Relaxed surfaces of Ti4Cu2O (Fd-3m)

Miller indices refer to the conventional cell with roughly a = 11.4 Å. A slab's termination, or an adsorbate's site, needn't be the most stable one. Unless it was free, the lattice is the bulk crystal's, which may come from another functional.

A (211) slab (40 Cu, 20 O and 80 Ti atoms, net moment 47.7 μB), relaxed in r2SCAN with the first 52 atoms held:
140
Lattice="8.0541 0 0 0 19.7285 0 0 0 26.3251" pbc="T T F"
Ti 4.564 1.261 11.148
Ti 7.517 1.261 11.148
Ti 4.564 16.057 11.148
Ti 7.517 16.057 11.148
Cu 4.69 7.95 11.22
Cu 7.392 7.95 11.22
Cu 2.014 14.526 11.235
Ti 2.014 2.905 11.38
Ti 2.014 7.837 11.38
Ti 2.014 0 12
O 6.041 0 12
Cu 6.041 5.744 12
O 2.014 9.864 12
Ti 6.041 9.864 12
Cu 6.041 13.985 12
Ti 2.014 11.892 12.621
Ti 2.014 16.824 12.621
Cu 2.014 5.203 12.765
Cu 4.69 11.779 12.78
Cu 7.392 11.779 12.78
Ti 4.564 3.671 12.852
Ti 7.517 3.671 12.852
Ti 4.564 18.468 12.852
Ti 7.517 18.468 12.852
Ti 0 6.576 13.163
Ti 4.027 6.576 13.163
O 0 16.44 13.163
O 4.027 16.44 13.163
Cu 0.663 1.374 13.545
Cu 3.364 1.374 13.545
Ti 0.537 9.481 13.473
Ti 3.49 9.481 13.473
Ti 0.537 14.413 13.473
Ti 3.49 14.413 13.473
Cu 6.041 7.95 13.56
Ti 6.041 1.261 13.705
Ti 6.041 16.057 13.705
Ti 2.014 3.288 14.325
O 6.041 3.288 14.325
Cu 2.014 7.409 14.325
O 2.014 13.152 14.325
Ti 6.041 13.152 14.325
Cu 2.014 18.896 14.325
Ti 6.041 5.315 14.946
Ti 6.041 10.247 14.946
Cu 0.663 5.203 15.105
Cu 3.364 5.203 15.105
Cu 6.041 18.355 15.09
Ti 0.537 11.892 15.177
Ti 3.49 11.892 15.177
Ti 0.537 16.824 15.177
Ti 3.49 16.824 15.177
Ti 2.014 12.848 7.285
Cu 6.041 7.189 7.385
O 2.014 3.489 7.657
Ti 2.014 5.317 8.118
Ti 2.014 10.219 8.092
Cu 4.744 5.197 8.169
Cu 7.337 5.197 8.169
Ti 4.468 11.845 8.279
Ti 7.613 11.845 8.279
Ti 4.529 16.878 8.333
Ti 7.552 16.878 8.333
Cu 2.014 18.447 8.261
O 0.022 9.842 8.507
O 4.005 9.842 8.507
Ti 4.278 19.695 8.547
Ti 7.803 19.695 8.547
Cu 0.692 14.435 8.791
Cu 3.335 14.435 8.791
Cu 6.041 1.651 8.932
Ti 0.612 2.907 8.895
Ti 3.415 2.907 8.895
Ti 0.511 7.866 8.873
Ti 3.516 7.866 8.873
Ti 6.041 9.461 9.011
Ti 6.041 14.382 9.118
Cu 2.014 0.769 9.612
Ti 2.014 16.427 9.641
O 2.014 6.628 9.676
Ti 6.041 6.609 9.663
Cu 2.014 12.33 9.669
O 6.041 16.44 9.699
Ti 6.041 3.699 10.295
Ti 6.041 18.458 10.332
Cu 6.041 11.745 10.393
Ti 0.543 5.311 10.507
Ti 3.484 5.311 10.507
Ti 0.548 10.225 10.547
Ti 3.479 10.225 10.547
Cu 0.648 18.366 10.451
Cu 3.379 18.366 10.451
O 0.011 3.291 10.843
O 4.016 3.291 10.843
Ti 4.037 13.151 10.809
Ti 8.044 13.151 10.809
Ti 4.049 0.014 15.54
Ti 8.033 0.014 15.54
O 0.007 9.85 15.473
O 4.02 9.85 15.473
Cu 2.014 1.4 15.821
Ti 4.572 2.919 15.76
Ti 7.51 2.919 15.76
Ti 4.575 7.821 15.779
Ti 7.507 7.821 15.779
Cu 4.653 14.474 15.895
Cu 7.428 14.474 15.895
Ti 2.014 9.417 16.035
Ti 2.014 14.408 16.021
O 6.041 6.543 16.626
O 2.014 16.443 16.624
Ti 6.041 16.413 16.618
Ti 2.014 6.553 16.688
Cu 6.041 12.349 16.77
Cu 6.041 0.755 16.934
Ti 2.014 3.716 17.316
Cu 2.014 11.674 17.31
Ti 2.014 18.53 17.315
Ti 4.502 10.259 17.446
Ti 7.579 10.259 17.446
Ti 4.536 5.323 17.465
Ti 7.545 5.323 17.465
Cu 4.76 18.4 17.469
Cu 7.321 18.4 17.469
O 4.031 3.323 17.824
O 8.05 3.323 17.824
Ti 0.228 13.198 17.88
Ti 3.799 13.198 17.88
Ti 0.59 1.324 17.993
Ti 3.437 1.324 17.993
Ti 0.511 15.986 17.996
Ti 3.517 15.986 17.996
Ti 6.041 3.012 18.072
Cu 6.041 14.468 18.083
Ti 6.041 7.798 18.241
Cu 0.591 7.938 18.188
Cu 3.436 7.938 18.188
O 2.014 0.266 18.699
Ti 2.014 9.89 18.882
Cu 2.014 6.03 18.962

A (311) slab (24 Cu, 12 O and 48 Ti atoms, net moment 30.8 μB), relaxed in r2SCAN with the first 28 atoms held:
84
Lattice="8.0541 0 0 -4.0271 13.3562 0 0 0 24.2032" pbc="T T F"
Cu 2.014 5.863 10.832
Ti 0.537 10.2 10.784
Ti 3.49 10.2 10.784
Ti 2.014 0.607 10.984
O 6.041 0.607 10.984
Ti 0 7.285 10.984
Ti 4.027 7.285 10.984
Cu -2.014 8.707 11.137
Ti -0.537 4.371 11.185
Ti 4.564 4.371 11.185
Cu 2.014 8.307 11.984
Ti 0.537 12.87 12.043
Ti 3.49 12.87 12.043
Ti -2.014 11.211 12.101
Cu 0.663 2.229 12.267
Cu 3.364 2.229 12.267
Ti 6.041 2.145 12.443
Ti 2.014 4.25 12.702
O 6.041 4.25 12.702
O 0 10.928 12.702
O 4.027 10.928 12.702
Ti 6.041 6.354 12.96
Cu 0.663 6.271 13.136
Cu 3.364 6.271 13.136
Ti 2.014 10.645 13.302
Cu 2.014 0.192 13.419
Ti -0.537 8.985 13.36
Ti 4.564 8.985 13.36
Ti 0.476 2.908 7.477
Ti 3.551 2.908 7.477
Ti 6.041 6.323 7.468
Cu -2.014 12.061 7.523
Ti 0.255 13.332 7.543
Ti 3.772 13.332 7.543
Cu 6.041 1.677 7.731
O 2.014 6.56 7.858
Ti 0.51 10.509 7.872
Ti 3.517 10.509 7.872
Cu 2.014 0.998 8.456
Ti 0.542 5.564 8.583
Ti 3.486 5.564 8.583
Ti 6.041 3.949 8.724
Cu -0.735 8.195 8.785
Cu 4.762 8.195 8.785
Ti 2.014 8.161 8.936
Ti -2.014 10.315 9.246
O 0 3.65 9.329
O 4.027 3.65 9.329
O 2.014 10.32 9.298
Ti 2.014 12.426 9.556
Cu -3.388 12.362 9.677
Cu -0.639 12.362 9.677
Ti 4.549 1.673 9.911
Ti 7.533 1.673 9.911
Ti 2.014 3.354 9.914
Cu 6.041 6.271 9.945
Ti -0.533 4.143 14.171
Ti 4.56 4.143 14.171
Cu 2.014 13.101 14.267
Ti -0.034 1.226 14.447
Ti 4.061 1.226 14.447
O -2.014 7.903 14.434
Ti 2.014 7.861 14.449
Cu 2.014 2.634 14.532
Ti -0.481 11.688 14.626
Ti 4.508 11.688 14.626
Ti -0.51 6.838 15.445
Ti 4.537 6.838 15.445
Ti 2.014 5.231 15.589
Cu 6.041 2.283 15.666
Cu 0.612 9.465 15.681
Cu 3.415 9.465 15.681
Ti -2.014 9.553 15.753
O -2.014 11.576 15.941
O 0 4.919 16.134
O 4.027 4.919 16.134
Ti 2.014 11.494 16.14
Ti 2.014 0.205 16.267
Ti 6.041 4.673 16.382
Cu 4.761 0.365 16.577
Cu 7.32 0.365 16.577
Ti 0.567 2.967 16.609
Ti 3.46 2.967 16.609
Cu 2.014 7.761 16.795

A (211) slab (40 Cu, 20 O and 80 Ti atoms, net moment 42.2 μB), relaxed in r2SCAN with the first 47 atoms held:
140
Lattice="8.0541 0 0 0 19.7285 0 0 0 25.7046" pbc="T T F"
O 2.014 0 11.38
Ti 6.041 0 11.38
Cu 2.014 5.744 11.38
Ti 2.014 9.864 11.38
O 6.041 9.864 11.38
Cu 2.014 13.985 11.38
Ti 6.041 11.892 12
Ti 6.041 16.824 12
Cu 6.041 5.203 12.145
Ti 0.537 3.671 12.232
Ti 3.49 3.671 12.232
Cu 0.663 11.779 12.159
Cu 3.364 11.779 12.159
Ti 0.537 18.468 12.232
Ti 3.49 18.468 12.232
Ti 0 6.576 12.542
Ti 4.027 6.576 12.542
O 0 16.44 12.542
O 4.027 16.44 12.542
Cu 4.69 1.374 12.925
Cu 7.392 1.374 12.925
Cu 2.014 7.95 12.939
Ti 4.564 9.481 12.852
Ti 7.517 9.481 12.852
Ti 4.564 14.413 12.852
Ti 7.517 14.413 12.852
Ti 2.014 1.261 13.084
Ti 2.014 16.057 13.084
O 2.014 3.288 13.705
Ti 6.041 3.288 13.705
Cu 6.041 7.409 13.705
Ti 2.014 13.152 13.705
O 6.041 13.152 13.705
Cu 6.041 18.896 13.705
Ti 2.014 5.315 14.325
Ti 2.014 10.247 14.325
Cu 4.69 5.203 14.485
Cu 7.392 5.203 14.485
Cu 2.014 18.355 14.47
Ti 4.564 11.892 14.557
Ti 7.517 11.892 14.557
Ti 4.564 16.824 14.557
Ti 7.517 16.824 14.557
Ti 0 0 14.867
Ti 4.027 0 14.867
O 0 9.864 14.867
O 4.027 9.864 14.867
Cu 0.732 4.917 7.544
Cu 3.295 4.917 7.544
Ti 6.041 5.304 7.451
Cu 6.041 18.49 7.638
Cu 2.014 2.259 7.743
Ti 6.041 10.06 7.677
Ti 0.571 11.763 7.736
Ti 3.457 11.763 7.736
Ti 0.506 16.945 7.724
Ti 3.521 16.945 7.724
Ti 0.407 0.109 7.938
Ti 3.62 0.109 7.938
O 0.019 9.755 7.873
O 4.008 9.755 7.873
Cu 4.725 14.456 8.198
Cu 7.356 14.456 8.198
Ti 4.645 2.883 8.308
Ti 7.437 2.883 8.308
Ti 4.539 7.779 8.268
Ti 7.542 7.779 8.268
Ti 2.014 9.39 8.415
Ti 2.014 14.375 8.516
Cu 6.041 12.377 8.717
Ti 2.014 6.539 8.94
Cu 6.041 0.779 8.958
O 6.041 6.561 9.091
O 2.014 16.428 9.075
Ti 6.041 16.471 9.056
Ti 2.014 3.657 9.741
Cu 2.014 11.757 9.846
Ti 2.014 18.421 9.752
Cu 4.64 18.411 9.797
Cu 7.441 18.411 9.797
Ti 4.561 5.308 9.926
Ti 7.52 5.308 9.926
Ti 4.559 10.215 9.95
Ti 7.522 10.215 9.95
O 4.037 3.276 10.249
O 8.044 3.276 10.249
Ti 4.07 13.123 10.159
Ti 8.011 13.123 10.159
Ti 0.587 1.258 10.465
Ti 3.44 1.258 10.465
Ti 0.521 16.027 10.524
Ti 3.506 16.027 10.524
Cu 0.705 7.906 10.589
Cu 3.323 7.906 10.589
Cu 6.041 14.546 10.635
Ti 6.041 7.842 10.749
Ti 6.041 2.89 10.806
Cu 6.041 1.402 15.225
Ti 0.552 2.917 15.16
Ti 3.475 2.917 15.16
Ti 0.554 7.828 15.184
Ti 3.473 7.828 15.184
Cu 0.636 14.517 15.244
Cu 3.391 14.517 15.244
Ti 6.041 14.403 15.414
Ti 6.041 9.425 15.477
Cu 2.014 0.806 16.026
O 2.014 6.524 16.03
Ti 2.014 16.454 16.044
O 6.041 16.451 16.021
Ti 6.041 6.489 16.053
Cu 2.014 12.376 16.068
Ti 6.041 3.693 16.693
Ti 6.041 18.531 16.733
Ti 0.523 5.27 16.836
Ti 3.504 5.27 16.836
Ti 0.575 10.229 16.842
Ti 3.452 10.229 16.842
Cu 6.041 11.743 16.752
Cu 0.726 18.447 16.858
Cu 3.301 18.447 16.858
O 0.021 3.297 17.198
O 4.006 3.297 17.198
Ti 4.128 13.155 17.179
Ti 7.953 13.155 17.179
Ti 4.565 1.304 17.442
Ti 7.516 1.304 17.442
Ti 4.514 16.013 17.384
Ti 7.567 16.013 17.384
Cu 4.678 7.868 17.536
Cu 7.403 7.868 17.536
Cu 2.014 14.48 17.453
Ti 2.014 2.864 17.622
Ti 2.014 7.853 17.594
O 2.014 9.692 18.03
O 6.041 0.285 18.094
Ti 6.041 9.894 18.224
Cu 6.041 5.955 18.334
Ti 2.014 0.307 18.413
Cu 6.041 14.101 18.431

A (511) slab (40 Cu, 20 O and 80 Ti atoms, net moment 55.9 μB), relaxed in r2SCAN with the first 56 atoms held:
140
Lattice="8.0541 0 0 -4.0271 20.9252 0 0 0 25.5175" pbc="T T F"
Cu 6.041 1.427 10.832
Cu -0.663 8.398 10.818
Cu 4.69 8.398 10.818
Ti 2.014 12.581 10.825
Ti 0.537 15.242 10.788
Ti 3.49 15.242 10.788
Ti 0 0 10.916
Ti 4.027 0 10.916
Ti -2.014 10.463 10.916
O 2.014 10.463 10.916
Ti 0.537 5.683 11.043
Ti 3.49 5.683 11.043
Ti 2.014 8.344 11.006
Cu -0.663 12.528 11.013
Cu 4.69 12.528 11.013
Cu -2.014 19.498 10.999
Ti 6.041 4.056 11.373
Ti 0.537 18.083 11.591
Ti 3.49 18.083 11.591
Cu 2.014 1.172 11.734
O 0 3.875 12.012
O 4.027 3.875 12.012
Ti -2.014 14.338 12.012
O 2.014 14.338 12.012
Cu 6.041 6.578 12.289
Ti 0.537 10.592 12.432
Ti 3.49 10.592 12.432
Ti 2.014 3.694 12.65
Ti 4.564 2.067 12.98
Ti 7.517 2.067 12.98
Cu 6.041 9.178 13.024
Cu -0.663 16.148 13.01
Cu 4.69 16.148 13.01
Ti 2.014 20.331 13.017
Ti 0 7.75 13.108
Ti 4.027 7.75 13.108
Ti -2.014 18.213 13.108
O 2.014 18.213 13.108
Cu 2.014 6.323 13.191
Ti 0.537 13.433 13.235
Ti 3.49 13.433 13.235
Ti 2.014 16.094 13.198
Cu -3.364 20.278 13.205
Cu -0.663 20.278 13.205
Ti -2.014 11.806 13.565
Ti -0.537 4.908 13.783
Ti 4.564 4.908 13.783
Cu 2.014 8.923 13.926
Ti 2.014 1.163 14.204
O 6.041 1.163 14.204
O 0 11.625 14.204
O 4.027 11.625 14.204
Cu -2.014 14.328 14.481
Ti 0.537 18.342 14.624
Ti 3.49 18.342 14.624
Ti 2.014 11.444 14.842
Cu 6.041 6.325 7.466
Ti 2.014 19.379 7.602
O -0.087 9.125 7.941
O 4.114 9.125 7.941
O -2.014 19.796 7.97
Cu 2.014 12.145 8.081
Ti -0.483 16.098 8.159
Ti 4.511 16.098 8.159
Ti 6.041 9.117 8.33
Ti 0.521 7.455 8.637
Ti 3.506 7.455 8.637
Cu 2.014 14.765 8.578
Cu 4.81 0.504 8.666
Cu 7.272 0.504 8.666
Ti 6.041 2.72 8.709
Ti 0.021 13.334 8.728
Ti 4.006 13.334 8.728
Ti 2.014 4.689 8.776
Cu -0.624 4.809 8.84
Cu 4.651 4.809 8.84
Ti -3.477 18.897 8.83
Ti -0.55 18.897 8.83
Ti 2.014 0.624 8.852
O 2.014 2.685 8.914
Cu -2.014 11.839 8.933
Ti 2.014 17.251 9.219
Ti 0.551 10.295 9.328
Ti 3.476 10.295 9.328
Cu -2.014 14.398 9.526
O 2.014 6.541 9.816
Ti 6.041 6.598 9.799
O -0.003 17.082 9.87
O 4.03 17.082 9.87
Cu 2.014 19.707 10.09
Ti 0.483 2.798 10.225
Ti 3.544 2.798 10.225
Ti -2.014 16.896 10.501
Ti 6.041 7.167 15.188
Ti -0.537 9.819 15.15
Ti 4.564 9.819 15.15
Cu -2.014 16.925 15.219
Cu 0.628 2.94 15.26
Cu 3.399 2.94 15.26
Ti 2.014 4.999 15.33
O 6.041 5.035 15.265
Ti 0.014 15.516 15.343
Ti 4.013 15.516 15.343
Ti 4.548 0.29 15.431
Ti 7.533 0.29 15.431
Ti 6.041 2.917 15.363
Cu 0.64 7.073 15.407
Cu 3.387 7.073 15.407
Cu 2.014 14.045 15.382
Ti -2.014 19.577 15.703
Ti -0.481 12.69 15.969
Ti 4.508 12.69 15.969
Cu 2.014 16.739 16.296
O -0.015 19.377 16.345
O 4.042 19.377 16.345
O 6.041 8.954 16.358
Ti 2.014 8.85 16.451
Cu 2.014 1.258 16.769
Ti -0.572 5.123 16.756
Ti 4.599 5.123 16.756
Ti 2.014 19.195 16.91
Cu 0.627 10.652 17.324
Cu 3.4 10.652 17.324
O -2.014 12.786 17.293
Ti -2.014 14.786 17.323
Ti -0.556 17.575 17.281
Ti 4.584 17.575 17.281
Cu 2.014 3.681 17.392
Ti -2.014 10.78 17.415
Ti -0.264 2.363 17.532
Ti 4.291 2.363 17.532
Ti -0.546 8.096 17.523
Ti 4.573 8.096 17.523
Ti 2.014 12.737 17.47
Cu 6.041 0.643 17.593
Cu 0.739 15.014 17.575
Cu 3.288 15.014 17.575
Ti 2.014 6.334 17.801
Ti -3.51 20.45 18.016
Ti -0.517 20.45 18.016

A (331) slab (32 Cu, 16 O and 64 Ti atoms, net moment 38.7 μB), relaxed in r2SCAN with the first 43 atoms held:
112
Lattice="8.0541 0 0 4.0271 17.5535 0 0 0 24.8919" pbc="T T F"
Ti 3.49 10.963 10.616
Ti 8.591 10.963 10.616
Cu 3.364 4.151 10.705
Cu 8.717 4.151 10.705
Ti 6.041 4.342 10.66
Ti 2.014 1.57 11.314
Cu 6.041 7.233 11.367
Cu 10.068 13.08 11.35
O 4.027 0.924 11.466
O 8.054 0.924 11.466
Ti 6.041 9.701 11.466
O 10.068 9.701 11.466
Ti 6.041 0.278 11.618
Cu 2.014 6.321 11.582
Cu 6.041 12.168 11.565
Cu 8.717 15.25 12.227
Cu 11.419 15.25 12.227
Ti 3.49 8.438 12.316
Ti 8.591 8.438 12.316
Ti 6.041 15.06 12.272
Ti 4.564 2.648 12.576
Ti 7.517 2.648 12.576
Ti 2.014 4.157 12.773
O 6.041 4.157 12.773
Ti 4.027 12.934 12.773
Ti 8.054 12.934 12.773
Ti 4.564 5.667 12.969
Ti 7.517 5.667 12.969
Ti 4.564 17.43 13.229
Ti 7.517 17.43 13.229
Cu 4.69 10.619 13.318
Cu 7.392 10.619 13.318
Ti 10.068 10.809 13.274
Ti 6.041 8.037 13.927
Cu 2.014 1.994 13.963
Cu 10.068 13.7 13.98
O 4.027 7.391 14.079
O 8.054 7.391 14.079
O 6.041 16.168 14.079
Ti 10.068 16.168 14.079
Cu 6.041 1.082 14.178
Ti 2.014 6.745 14.231
Cu 6.041 12.788 14.195
Ti 6.041 9.026 7.405
Ti 3.538 7.438 7.516
Ti 8.543 7.438 7.516
O 10.068 8.845 7.536
Ti 0.072 0.181 7.653
Ti 3.955 0.181 7.653
Ti 3.468 10.294 7.914
Ti 8.613 10.294 7.914
Cu 8.78 15.324 8.087
Cu 11.355 15.324 8.087
Ti 6.041 15.587 8.14
Ti 4.524 4.473 8.179
Ti 7.557 4.473 8.179
Cu 6.041 6.672 8.484
Ti 2.014 3.106 8.733
Cu 2.014 5.646 8.742
Ti 10.068 12.693 8.768
Cu 2.013 0.702 8.914
O 6.041 3.309 8.903
O 3.997 12.007 8.855
O 8.084 12.007 8.855
Ti 6.041 11.452 8.987
Cu 10.068 17.432 8.952
Cu 4.763 8.788 9.576
Cu 7.319 8.788 9.576
Ti 4.579 1.964 9.689
Ti 7.503 1.964 9.689
Ti 2.014 8.606 9.706
Ti 4.58 13.723 9.897
Ti 7.501 13.723 9.897
Ti 4.03 6.46 10.086
Ti 8.051 6.459 10.086
Ti 10.068 15.216 10.118
O 6.041 15.254 10.172
Ti 4.52 16.739 10.348
Ti 7.562 16.739 10.348
Ti 6.041 3.958 14.871
Cu 3.345 4.198 14.856
Cu 8.736 4.198 14.856
Ti 4.554 14.935 14.965
Ti 7.527 14.935 14.965
Ti 3.488 9.114 15.19
Ti 8.593 9.114 15.191
O 10.068 10.624 15.302
Ti 4.035 1.827 15.394
Ti 8.046 1.827 15.394
Ti 6.041 10.681 15.421
Ti 3.5 12.105 15.617
Ti 8.582 12.105 15.617
Ti 4.582 6.321 15.813
Ti 7.5 6.321 15.813
Ti 6.041 17.348 15.807
Cu 8.831 17.058 16.009
Cu 11.304 17.058 16.009
Ti 10.068 14.381 16.444
Cu 2.014 2.721 16.52
Cu 6.041 8.477 16.531
O 4.031 13.809 16.554
O 8.051 13.809 16.554
O 6.041 5.122 16.696
Cu 2.014 7.655 16.681
Ti 6.041 13.256 16.72
Cu 6.041 1.604 16.84
Ti 2.014 5.191 16.812
Ti 4.508 3.849 17.307
Ti 7.573 3.849 17.307
Ti 10.068 10.229 17.277
Cu 4.717 10.457 17.397
Cu 7.365 10.457 17.397

A (111) slab with Cl added as an adsorbate (1 Cl, 16 Cu, 8 O and 32 Ti atoms, net moment 20.4 μB), relaxed in r2SCAN with the first 28 atoms held:
57
Lattice="8.0541 0 0 -4.0271 6.9751 0 0 0 26.321" pbc="T T F"
Cu 0.747 2.756 6.001
Cu 3.28 2.756 6.001
Cu 2.014 4.95 6.001
Ti 4.527 0.288 6.316
Ti 7.554 0.288 6.316
Ti 6.041 2.911 6.316
Cu -2.014 5.813 6.717
Ti 2.014 1.194 7.453
O 6.041 1.163 7.481
Ti 0.027 4.634 7.453
Ti 4 4.634 7.453
Cu 2.014 3.488 8.389
Ti -0.527 2.021 8.723
Ti 4.554 2.021 8.723
Ti 2.014 6.421 8.723
Cu -2.014 4.241 8.845
Cu -3.375 6.598 8.845
Cu -0.652 6.598 8.845
Ti 2.014 1.783 10.378
Ti 0.537 4.34 10.378
Ti 3.49 4.34 10.378
O 0 2.325 10.762
O 4.027 2.325 10.762
Ti -2.014 5.813 10.762
O 2.014 5.813 10.762
Ti 4.564 0.31 11.145
Ti 7.517 0.31 11.145
Ti 6.041 2.867 11.145
Cu 2.013 0.402 12.676
Cu -0.659 5.03 12.676
Cu 4.685 5.03 12.676
Ti 0.536 2.634 12.789
Ti 3.491 2.635 12.789
Ti 2.013 5.194 12.789
Cu 6.041 1.163 13.211
Ti 4.034 0.004 14.057
Ti 8.046 0.004 14.058
O 2.013 3.488 14.052
Ti 6.04 3.479 14.057
Cu -2.014 5.813 14.865
Ti 2.013 1.795 15.306
Ti 0.547 4.334 15.306
Ti 3.479 4.334 15.306
Cu -0.719 1.911 15.468
Cu 4.744 1.911 15.467
Cu 2.013 6.642 15.468
Ti -2.014 4.15 16.948
Ti -3.454 6.644 16.949
Ti -0.573 6.644 16.948
O 2.013 1.142 17.339
O -0.018 4.661 17.339
O 4.045 4.661 17.339
Ti 6.04 1.163 17.525
Ti 0.536 2.635 17.601
Ti 3.49 2.635 17.601
Ti 2.013 5.194 17.601
Cl 2.013 3.488 19.508

A (111) slab with CO added as an adsorbate (1 C, 16 Cu, 9 O and 32 Ti atoms, net moment 17.3 μB), relaxed in r2SCAN with the first 28 atoms held:
58
Lattice="8.0541 0 0 -4.0271 6.9751 0 0 0 26.321" pbc="T T F"
Cu 0.747 2.756 6.001
Cu 3.28 2.756 6.001
Cu 2.014 4.95 6.001
Ti 4.527 0.288 6.316
Ti 7.554 0.288 6.316
Ti 6.041 2.911 6.316
Cu -2.014 5.813 6.717
Ti 2.014 1.194 7.453
O 6.041 1.163 7.481
Ti 0.027 4.634 7.453
Ti 4 4.634 7.453
Cu 2.014 3.488 8.389
Ti -0.527 2.021 8.723
Ti 4.554 2.021 8.723
Ti 2.014 6.421 8.723
Cu -2.014 4.241 8.845
Cu -3.375 6.598 8.845
Cu -0.652 6.598 8.845
Ti 2.014 1.783 10.378
Ti 0.537 4.34 10.378
Ti 3.49 4.34 10.378
O 0 2.325 10.762
O 4.027 2.325 10.762
Ti -2.014 5.813 10.762
O 2.014 5.813 10.762
Ti 4.564 0.31 11.145
Ti 7.517 0.31 11.145
Ti 6.041 2.867 11.145
Cu 2.016 0.406 12.673
Cu -0.664 5.029 12.681
Cu 4.686 5.028 12.674
Ti 0.532 2.636 12.791
Ti 3.491 2.633 12.785
Ti 2.009 5.197 12.789
Cu 6.04 1.158 13.209
O 2.01 3.493 14.043
Ti 0.013 0.008 14.059
Ti 4.017 0.006 14.067
Ti 6.034 3.474 14.064
Cu -2.01 5.79 14.89
Ti 2.031 1.822 15.336
Ti 0.538 4.315 15.31
Ti 3.493 4.332 15.272
Cu 2.011 6.634 15.417
Cu -0.709 1.911 15.476
Cu 4.749 1.902 15.493
Ti -3.441 6.643 16.941
Ti -0.586 6.639 16.929
Ti -2.029 4.102 17.071
O 0.014 4.703 17.342
O 3.973 4.715 17.254
O 2.031 1.19 17.386
Ti 6.098 1.017 17.535
Ti 2.003 5.132 17.536
Ti 0.536 2.62 17.618
Ti 3.603 2.685 17.682
C 5.371 2.671 18.536
O -1.308 2.705 18.594

A (111) slab with OH added as an adsorbate (16 Cu, 1 H, 9 O and 32 Ti atoms, net moment 20.2 μB), relaxed in r2SCAN with the first 28 atoms held:
58
Lattice="8.0541 0 0 -4.0271 6.9751 0 0 0 26.321" pbc="T T F"
Cu 0.747 2.756 6.001
Cu 3.28 2.756 6.001
Cu 2.014 4.95 6.001
Ti 4.527 0.288 6.316
Ti 7.554 0.288 6.316
Ti 6.041 2.911 6.316
Cu -2.014 5.813 6.717
Ti 2.014 1.194 7.453
O 6.041 1.163 7.481
Ti 0.027 4.634 7.453
Ti 4 4.634 7.453
Cu 2.014 3.488 8.389
Ti -0.527 2.021 8.723
Ti 4.554 2.021 8.723
Ti 2.014 6.421 8.723
Cu -2.014 4.241 8.845
Cu -3.375 6.598 8.845
Cu -0.652 6.598 8.845
Ti 2.014 1.783 10.378
Ti 0.537 4.34 10.378
Ti 3.49 4.34 10.378
O 0 2.325 10.762
O 4.027 2.325 10.762
Ti -2.014 5.813 10.762
O 2.014 5.813 10.762
Ti 4.564 0.31 11.145
Ti 7.517 0.31 11.145
Ti 6.041 2.867 11.145
Cu 2.014 0.402 12.677
Cu -0.659 5.031 12.677
Cu 4.686 5.03 12.677
Ti 0.536 2.635 12.789
Ti 3.491 2.634 12.789
Ti 2.014 5.194 12.789
Cu 6.041 1.163 13.212
Ti 4.034 0.005 14.058
Ti 8.047 0.005 14.058
O 2.014 3.488 14.051
Ti 6.041 3.479 14.058
Cu -2.014 5.813 14.867
Ti 2.013 1.795 15.305
Ti 0.547 4.334 15.305
Ti 3.48 4.334 15.305
Cu -0.717 1.911 15.467
Cu 4.744 1.911 15.467
Cu 2.014 6.641 15.466
Ti -2.014 4.147 16.949
Ti -3.456 6.646 16.949
Ti -0.571 6.646 16.949
O 2.013 1.135 17.341
O -0.024 4.664 17.341
O 4.051 4.664 17.341
Ti 6.04 1.162 17.528
Ti 0.542 2.638 17.605
Ti 3.485 2.638 17.605
Ti 2.013 5.187 17.605
O 2.014 3.488 18.923
H 2.014 3.489 19.883

A (111) slab with OH added as an adsorbate (16 Cu, 1 H, 9 O and 32 Ti atoms, net moment 18.8 μB), relaxed in r2SCAN with the first 28 atoms held:
58
Lattice="8.0541 0 0 -4.0271 6.9751 0 0 0 26.321" pbc="T T F"
Ti 6.041 1.163 6.294
Ti 0.549 2.642 6.275
Ti 3.478 2.642 6.275
Ti 2.014 5.178 6.275
O 2.014 1.159 6.45
O -0.003 4.652 6.45
O 4.03 4.652 6.45
Ti -2.014 4.157 6.854
Ti -3.447 6.64 6.854
Ti -0.58 6.64 6.854
Cu -0.724 1.907 8.361
Cu 4.751 1.907 8.361
Cu 2.014 6.649 8.361
Ti 2.014 1.79 8.525
Ti 0.544 4.336 8.525
Ti 3.484 4.336 8.525
Cu -2.014 5.813 8.937
Ti 0 0 9.771
Ti 4.027 0 9.771
Ti -2.014 3.488 9.771
O 2.014 3.488 9.771
Cu 6.041 1.163 10.604
Ti 0.537 2.635 11.032
Ti 3.49 2.635 11.032
Ti 2.014 5.192 11.032
Cu 2.014 0.397 11.145
Cu -0.663 5.033 11.145
Cu 4.69 5.033 11.145
Ti 4.564 0.31 12.678
Ti 7.517 0.31 12.678
Ti 6.041 2.867 12.678
O 0 2.325 13.06
O 4.027 2.325 13.06
Ti -2.013 5.813 13.05
O 2.014 5.813 13.06
Ti 2.014 1.763 13.449
Ti 0.52 4.35 13.449
Ti 3.507 4.35 13.449
Cu -2.013 4.241 14.974
Cu -3.374 6.599 14.974
Cu -0.652 6.599 14.974
Ti -0.519 2.026 15.103
Ti 4.547 2.025 15.103
Ti 2.014 6.413 15.103
Cu 2.014 3.488 15.421
O 6.041 1.163 16.295
Ti 2.014 1.191 16.358
Ti 0.025 4.637 16.358
Ti 4.003 4.636 16.358
Cu -2.013 5.813 17.107
Ti 4.537 0.295 17.525
Ti 7.545 0.295 17.525
Ti 6.041 2.9 17.525
Cu 0.768 2.769 17.786
Cu 3.26 2.769 17.786
Cu 2.014 4.927 17.786
O 6.041 1.164 18.801
H 6.041 1.165 19.761
